Relaxed structures from a DFT study of interstitial F at the 1/2⟨111⟩ 71° mixed dislocation in W (Im-3m)

They can include metastable forms and reference structures, such as a clean host or a free molecule. Learned potentials proposed many of the starting structures, and made any amorphous part.

The defect in the dipole's cell (FW609), relaxed in PBEsol with the first 420 atoms held:
610
Lattice="37.532 0 -0.4553 1.2473 31.2353 0.4388 0 0 8.1959" pbc="T T T"
W 36.922 8.81 -0.157
W 33.022 10.916 -0.154
W 36.726 13.341 -0.213
W 33.29 2.059 -0.055
W 29.279 4.149 -0.1
W 21.42 4.219 -0.142
W 37.208 4.397 -0.07
W 25.363 6.362 -0.116
W 33.159 6.452 -0.11
W 17.566 6.561 -0.118
W 29.231 8.595 -0.12
W 21.526 8.669 -0.101
W 25.385 10.83 -0.106
W 17.797 11.057 -0.054
W 29.192 13.066 -0.135
W 21.614 13.177 -0.065
W 37.399 0.061 0.01
W 13.908 8.953 -0.039
W 6.756 9.249 0.12
W 10.371 11.446 0.058
W 6.653 13.708 0.131
W 2.994 11.273 0.212
W 3.523 6.744 0.343
W 3.838 2.419 0.469
W 7.911 0.322 0.568
W 7.907 4.784 0.565
W 15.943 0.062 0.672
W 20.04 2.066 0.737
W 11.978 2.424 0.666
W 35.546 11.012 0.735
W 35.432 15.554 0.689
W 24.043 4.155 0.781
W 31.907 4.207 0.823
W 16.131 4.413 0.751
W 27.957 6.356 0.797
W 20.171 6.474 0.792
W 35.771 6.537 0.798
W 12.288 6.76 0.789
W 24.091 8.611 0.802
W 31.803 8.641 0.783
W 16.423 8.842 0.838
W 27.934 10.818 0.79
W 20.313 10.959 0.836
W 24.13 13.098 0.822
W 31.718 13.124 0.751
W 35.968 2.169 0.872
W 12.826 11.303 0.92
W 16.62 13.393 0.892
W 20.399 15.504 0.876
W 16.709 17.959 0.935
W 9.076 9.259 1.008
W 9.16 13.718 0.997
W 12.926 15.843 0.955
W 9.161 18.182 1.005
W 5.337 20.39 1.029
W 12.977 20.359 0.983
W 16.852 22.491 0.982
W 9.16 22.655 1.008
W 13.052 24.835 1.013
W 5.264 24.85 1.003
W 1.271 26.945 0.972
W 17.036 26.93 1.043
W 9.16 27.111 1.008
W 5.193 29.272 0.968
W 13.122 29.267 1.047
W 5.451 11.428 1.072
W 1.678 13.475 1.123
W 5.385 15.907 1.051
W 1.591 18.018 1.079
W 1.912 8.925 1.174
W 2.36 4.516 1.311
W 6.277 6.861 1.318
W 2.561 0.18 1.399
W 6.558 2.53 1.437
W 10.575 0.283 1.526
W 14.682 2.297 1.61
W 10.719 4.663 1.593
W 34.229 13.221 1.635
W 37.92 15.684 1.569
W 26.66 4.128 1.707
W 18.784 4.309 1.671
W 34.549 4.293 1.742
W 22.768 6.404 1.702
W 30.556 6.389 1.712
W 14.949 6.658 1.708
W 26.66 8.584 1.707
W 18.968 8.748 1.732
W 34.368 8.715 1.682
W 30.483 10.849 1.685
W 22.843 10.88 1.731
W 26.659 13.057 1.709
W 11.452 9.096 1.848
W 15.3 11.17 1.795
W 19.111 13.28 1.779
W 15.421 15.735 1.838
W 7.911 11.514 1.931
W 11.654 13.638 1.864
W 7.902 15.95 1.929
W 11.69 18.141 1.892
W 15.507 20.279 1.878
W 7.886 20.421 1.924
W 4.017 22.598 1.932
W 11.729 22.629 1.912
W 15.649 24.765 1.923
W 7.863 24.883 1.917
W 3.912 27.032 1.891
W 11.777 27.084 1.933
W 7.839 29.327 1.903
W 4.376 9.074 2.019
W 4.16 13.613 1.998
W 4.102 18.114 1.963
W 15.78 29.173 1.978
W 19.877 31.177 2.043
W 0.517 11.131 2.072
W 0.861 6.637 2.158
W 5.245 0.282 2.342
W 1.129 2.289 2.257
W 5.096 4.655 2.27
W 9.261 2.533 2.429
W 13.256 0.18 2.469
W 17.369 2.176 2.541
W 9.531 6.867 2.54
W 36.726 13.341 2.519
W 29.279 4.149 2.632
W 21.42 4.219 2.59
W 13.451 4.529 2.555
W 25.363 6.362 2.616
W 33.159 6.452 2.622
W 17.566 6.561 2.614
W 29.231 8.595 2.612
W 21.526 8.669 2.631
W 36.922 8.81 2.575
W 25.385 10.83 2.626
W 33.022 10.916 2.578
W 29.192 13.066 2.597
W 37.399 0.061 2.742
W 33.29 2.059 2.677
W 37.208 4.397 2.662
W 13.908 8.953 2.693
W 17.797 11.057 2.678
W 21.614 13.177 2.667
W 14.137 13.515 2.74
W 17.91 15.619 2.723
W 10.371 11.446 2.79
W 10.42 15.925 2.807
W 14.206 18.062 2.78
W 6.628 18.173 2.849
W 10.435 20.409 2.82
W 6.588 22.644 2.835
W 14.294 22.57 2.815
W 2.66 24.786 2.824
W 10.456 24.877 2.831
W 6.541 27.09 2.815
W 2.529 29.18 2.769
W 10.478 29.326 2.844
W 6.756 9.249 2.852
W 2.994 11.273 2.944
W 6.653 13.708 2.863
W 2.88 15.809 2.904
W 2.798 20.323 2.869
W 14.401 27.02 2.856
W 18.451 29.062 2.905
W 3.523 6.744 3.075
W 3.838 2.419 3.201
W 7.911 0.322 3.3
W 7.907 4.784 3.297
W 15.943 0.062 3.404
W 11.978 2.424 3.398
W 35.432 15.554 3.421
W 20.04 2.066 3.469
W 24.043 4.155 3.513
W 16.131 4.413 3.483
W 27.957 6.356 3.529
W 20.171 6.474 3.524
W 35.771 6.537 3.53
W 12.288 6.76 3.521
W 24.091 8.611 3.534
W 31.803 8.641 3.515
W 27.934 10.818 3.522
W 35.546 11.012 3.467
W 31.718 13.124 3.483
W 35.968 2.169 3.604
W 31.907 4.207 3.555
W 16.423 8.842 3.57
W 20.313 10.959 3.568
W 24.13 13.098 3.554
W 16.62 13.393 3.624
W 20.399 15.504 3.608
W 9.076 9.259 3.741
W 12.826 11.303 3.652
W 9.16 13.718 3.729
W 12.926 15.843 3.687
W 16.709 17.959 3.667
W 9.161 18.182 3.737
W 12.977 20.359 3.715
W 16.852 22.491 3.714
W 9.16 22.655 3.74
W 13.052 24.835 3.745
W 5.264 24.85 3.735
W 1.271 26.945 3.704
W 9.16 27.111 3.74
W 5.193 29.272 3.7
W 5.451 11.428 3.804
W 5.385 15.907 3.783
W 1.591 18.018 3.811
W 5.337 20.39 3.761
W 17.036 26.93 3.775
W 13.122 29.267 3.779
W 1.912 8.925 3.906
W 1.678 13.475 3.855
W 2.36 4.516 4.043
W 6.277 6.861 4.05
W 2.561 0.18 4.131
W 6.558 2.53 4.169
W 10.576 0.283 4.258
W 14.682 2.297 4.342
W 10.719 4.663 4.325
W 37.92 15.684 4.301
W 26.66 4.128 4.439
W 18.784 4.309 4.403
W 22.768 6.404 4.434
W 30.556 6.389 4.444
W 14.949 6.658 4.44
W 26.66 8.584 4.439
W 34.368 8.715 4.414
W 30.483 10.849 4.417
W 26.659 13.057 4.441
W 34.229 13.221 4.367
W 34.549 4.293 4.474
W 18.968 8.748 4.464
W 22.843 10.88 4.463
W 15.3 11.17 4.526
W 19.111 13.28 4.511
W 11.452 9.096 4.58
W 11.655 13.638 4.596
W 15.421 15.735 4.57
W 11.69 18.141 4.624
W 15.507 20.279 4.61
W 11.729 22.629 4.644
W 7.863 24.883 4.649
W 3.912 27.032 4.623
W 7.839 29.327 4.635
W 7.911 11.514 4.663
W 4.16 13.613 4.73
W 7.902 15.95 4.661
W 4.102 18.114 4.695
W 7.886 20.421 4.656
W 4.017 22.598 4.664
W 15.649 24.765 4.655
W 11.777 27.084 4.665
W 15.78 29.173 4.71
W 4.376 9.074 4.751
W 0.517 11.131 4.804
W 19.877 31.177 4.775
W 0.861 6.637 4.89
W 1.129 2.289 4.989
W 5.096 4.655 5.002
W 5.245 0.282 5.074
W 13.256 0.18 5.201
W 9.261 2.533 5.161
W 17.369 2.176 5.273
W 21.42 4.219 5.322
W 13.451 4.529 5.287
W 25.363 6.362 5.348
W 17.566 6.561 5.346
W 9.53 6.866 5.272
W 29.231 8.595 5.344
W 36.922 8.81 5.307
W 33.022 10.916 5.31
W 29.192 13.066 5.329
W 36.726 13.341 5.251
W 33.29 2.059 5.409
W 29.279 4.149 5.364
W 37.207 4.397 5.394
W 33.159 6.452 5.354
W 21.526 8.669 5.363
W 13.908 8.953 5.425
W 25.385 10.83 5.358
W 17.797 11.057 5.41
W 21.614 13.177 5.399
W 37.399 0.061 5.474
W 10.371 11.446 5.522
W 14.137 13.515 5.472
W 17.91 15.619 5.455
W 10.42 15.925 5.539
W 14.206 18.062 5.511
W 14.294 22.57 5.547
W 6.541 27.09 5.547
W 2.529 29.18 5.501
W 6.756 9.249 5.584
W 6.653 13.708 5.595
W 2.88 15.809 5.636
W 6.628 18.173 5.581
W 2.798 20.323 5.601
W 10.435 20.409 5.552
W 6.588 22.644 5.567
W 2.66 24.786 5.556
W 10.456 24.877 5.563
W 14.401 27.02 5.588
W 18.451 29.062 5.637
W 10.478 29.326 5.576
W 2.994 11.273 5.676
W 3.523 6.744 5.807
W 3.838 2.419 5.933
W 7.911 0.322 6.032
W 7.907 4.784 6.029
W 15.943 0.062 6.136
W 11.978 2.424 6.13
W 20.04 2.066 6.201
W 24.043 4.155 6.245
W 16.131 4.413 6.215
W 31.803 8.641 6.246
W 35.546 11.012 6.199
W 31.718 13.124 6.215
W 35.432 15.554 6.153
W 35.968 2.169 6.336
W 31.907 4.207 6.287
W 27.957 6.356 6.261
W 20.171 6.474 6.256
W 35.771 6.537 6.262
W 12.288 6.76 6.253
W 24.091 8.611 6.266
W 16.423 8.842 6.302
W 27.934 10.818 6.254
W 20.313 10.959 6.3
W 24.13 13.098 6.286
W 20.399 15.504 6.34
W 12.826 11.303 6.384
W 16.62 13.393 6.356
W 12.926 15.843 6.419
W 16.709 17.959 6.399
W 12.977 20.359 6.447
W 16.852 22.491 6.446
W 1.271 26.945 6.436
W 5.193 29.272 6.432
W 9.076 9.26 6.472
W 5.451 11.428 6.536
W 9.16 13.718 6.46
W 5.385 15.907 6.515
W 1.591 18.018 6.543
W 9.161 18.182 6.469
W 5.337 20.39 6.493
W 9.16 22.655 6.472
W 13.052 24.835 6.477
W 5.264 24.85 6.467
W 17.036 26.93 6.507
W 9.16 27.111 6.472
W 13.122 29.267 6.511
W 1.912 8.925 6.638
W 1.678 13.475 6.587
W 2.36 4.516 6.775
W 6.277 6.861 6.782
W 2.561 0.18 6.863
W 6.558 2.53 6.901
W 10.575 0.283 6.99
W 37.92 15.684 7.033
W 14.682 2.297 7.074
W 18.784 4.309 7.135
W 10.719 4.663 7.057
W 34.368 8.715 7.146
W 30.483 10.849 7.149
W 34.229 13.221 7.099
W 26.66 4.128 7.171
W 34.549 4.293 7.206
W 22.768 6.404 7.166
W 30.556 6.389 7.176
W 14.949 6.658 7.172
W 26.66 8.584 7.171
W 18.968 8.748 7.196
W 22.843 10.88 7.195
W 26.659 13.057 7.173
W 19.111 13.28 7.243
W 11.452 9.096 7.312
W 15.3 11.17 7.259
W 11.654 13.638 7.328
W 15.421 15.735 7.302
W 15.507 20.279 7.342
W 7.911 11.514 7.395
W 7.902 15.95 7.393
W 4.102 18.114 7.427
W 11.69 18.141 7.356
W 7.886 20.421 7.388
W 4.017 22.598 7.396
W 11.729 22.629 7.376
W 15.649 24.765 7.387
W 7.863 24.883 7.381
W 3.912 27.032 7.355
W 11.777 27.084 7.397
W 15.78 29.173 7.442
W 7.839 29.327 7.367
W 4.376 9.074 7.483
W 0.517 11.131 7.536
W 4.16 13.613 7.462
W 19.877 31.177 7.507
W 0.861 6.637 7.622
W 1.129 2.289 7.721
W 5.096 4.655 7.734
W 5.245 0.282 7.806
W 13.256 0.18 7.933
W 9.261 2.532 7.893
W 17.369 2.176 8.005
W 13.451 4.529 8.019
W 9.531 6.866 8.004
W 14.137 13.515 8.204
W 17.91 15.619 8.187
W 14.206 18.062 8.244
W 2.529 29.18 8.234
W 10.42 15.925 8.271
W 6.628 18.173 8.313
W 2.798 20.323 8.333
W 10.435 20.409 8.284
W 6.588 22.644 8.299
W 14.294 22.57 8.279
W 2.66 24.786 8.288
W 10.456 24.877 8.295
W 14.401 27.02 8.32
W 6.541 27.09 8.279
W 10.478 29.326 8.308
W 2.88 15.809 8.368
W 18.451 29.062 8.369
W 25.342 1.911 -0.13
W 26.138 24.333 0.102
W 22.348 26.718 0.149
W 22.564 31.062 0.243
W 26.541 28.705 0.273
W 30.578 30.96 0.376
W 30.768 26.595 0.463
W 34.703 28.959 0.461
W 35.313 20.102 0.64
W 34.99 24.602 0.559
W 31.664 17.621 0.714
W 31.475 22.154 0.673
W 27.981 1.911 0.812
W 27.919 15.287 0.784
W 24.165 17.598 0.85
W 27.91 19.711 0.776
W 20.515 20.065 0.92
W 24.35 22.138 0.878
W 1.458 22.522 1.032
W 20.844 24.58 0.998
W 25.064 26.583 1.099
W 21.13 28.949 1.101
W 25.245 30.955 1.19
W 29.253 28.698 1.287
W 33.261 31.062 1.319
W 29.87 24.318 1.405
W 33.488 26.731 1.412
W 37.39 29.074 1.388
W 37.811 20.224 1.523
W 33.934 22.307 1.535
W 37.594 24.7 1.46
W 34.146 17.76 1.591
W 30.374 19.807 1.64
W 22.698 1.973 1.665
W 30.626 1.967 1.749
W 30.436 15.329 1.663
W 26.66 17.516 1.716
W 26.727 21.944 1.713
W 22.894 15.394 1.758
W 19.199 17.844 1.821
W 22.988 19.931 1.796
W 19.386 22.393 1.874
W 23.445 24.471 1.907
W 19.678 26.829 1.959
W 23.832 28.819 2.042
W 27.847 26.534 2.109
W 27.908 30.915 2.148
W 36.159 26.847 2.333
W 31.993 28.826 2.254
W 35.956 31.181 2.251
W 36.445 22.425 2.416
W 32.371 24.488 2.38
W 32.941 15.427 2.542
W 36.629 17.894 2.472
W 32.835 19.961 2.498
W 25.342 1.913 2.603
W 25.4 15.312 2.639
W 29.169 17.526 2.583
W 29.098 21.924 2.575
F 28.13 24.468 2.645
W 21.682 17.721 2.704
W 25.445 19.788 2.655
W 18.02 20.179 2.769
W 21.89 22.279 2.755
W 18.246 24.678 2.832
W 25.953 24.286 2.87
W 22.342 26.718 2.885
W 26.557 28.701 3.014
W 22.563 31.063 2.975
W 30.575 30.953 3.107
W 30.745 26.592 3.203
W 34.702 28.958 3.193
W 34.991 24.602 3.294
W 31.663 17.623 3.446
W 35.312 20.103 3.372
W 31.471 22.151 3.415
W 27.98 1.91 3.545
W 27.918 15.287 3.517
W 27.908 19.711 3.518
W 24.164 17.597 3.582
W 24.342 22.129 3.613
W 20.512 20.064 3.652
W 20.843 24.579 3.733
W 1.458 22.521 3.765
W 25.06 26.578 3.84
W 21.13 28.949 3.834
W 25.242 30.959 3.922
W 29.272 28.703 4.024
W 33.486 26.732 4.144
W 37.389 29.074 4.12
W 33.261 31.063 4.051
W 37.591 24.701 4.192
W 34.145 17.761 4.323
W 37.811 20.223 4.255
W 33.928 22.311 4.268
W 29.738 24.314 4.26
W 22.7 1.971 4.398
W 30.436 15.329 4.395
W 26.66 17.519 4.449
W 30.378 19.803 4.377
W 26.737 21.975 4.433
W 30.626 1.968 4.48
W 22.894 15.395 4.491
W 22.986 19.928 4.528
W 19.199 17.844 4.554
W 19.388 22.393 4.608
W 23.462 24.473 4.661
W 19.679 26.829 4.692
W 23.834 28.823 4.773
W 27.92 26.466 4.924
W 27.908 30.912 4.879
W 31.992 28.826 4.985
W 35.956 31.181 4.983
W 36.444 22.423 5.148
W 32.351 24.494 5.118
W 36.157 26.848 5.065
W 36.629 17.895 5.204
W 32.835 19.962 5.232
W 25.343 1.912 5.335
W 32.941 15.428 5.273
W 29.168 17.527 5.315
W 29.064 21.981 5.321
W 25.4 15.312 5.371
W 21.682 17.722 5.438
W 25.445 19.793 5.388
W 18.019 20.18 5.5
W 21.897 22.281 5.489
W 26.222 24.367 5.605
W 18.246 24.678 5.563
W 22.347 26.717 5.616
W 26.56 28.696 5.75
W 22.562 31.062 5.707
W 30.575 30.956 5.842
W 30.757 26.595 5.935
W 34.701 28.959 5.924
W 34.991 24.603 6.021
W 35.312 20.104 6.104
W 31.458 22.166 6.146
W 27.919 15.288 6.249
W 31.662 17.624 6.179
W 27.912 19.723 6.247
W 27.979 1.91 6.276
W 24.165 17.599 6.314
W 24.358 22.146 6.341
W 20.514 20.066 6.385
W 1.457 22.522 6.496
W 20.847 24.581 6.467
W 25.067 26.589 6.564
W 21.132 28.949 6.565
W 25.243 30.956 6.649
W 29.268 28.702 6.753
W 33.262 31.062 6.782
W 29.622 24.367 6.914
W 37.59 24.701 6.925
W 33.487 26.735 6.876
W 37.388 29.074 6.852
W 37.811 20.223 6.987
W 33.927 22.309 6.997
W 22.7 1.972 7.131
W 30.436 15.329 7.126
W 34.145 17.761 7.054
W 30.377 19.811 7.104
W 30.626 1.967 7.213
W 22.893 15.394 7.222
W 26.66 17.518 7.179
W 26.74 21.973 7.171
W 19.199 17.844 7.286
W 22.989 19.933 7.26
W 19.389 22.393 7.339
W 23.491 24.479 7.375
W 19.68 26.83 7.423
W 23.831 28.823 7.504
W 27.896 26.42 7.62
W 27.91 30.909 7.615
W 31.991 28.829 7.719
W 35.956 31.181 7.715
W 32.379 24.491 7.829
W 36.156 26.847 7.797
W 36.629 17.895 7.935
W 36.443 22.425 7.879
W 32.94 15.428 8.005
W 29.17 17.528 8.047
W 32.837 19.957 7.962
W 25.4 15.312 8.103
W 25.445 19.79 8.119
W 29.067 21.993 8.062
W 21.682 17.721 8.168
W 18.02 20.179 8.232
W 21.896 22.282 8.218
W 18.246 24.678 8.294
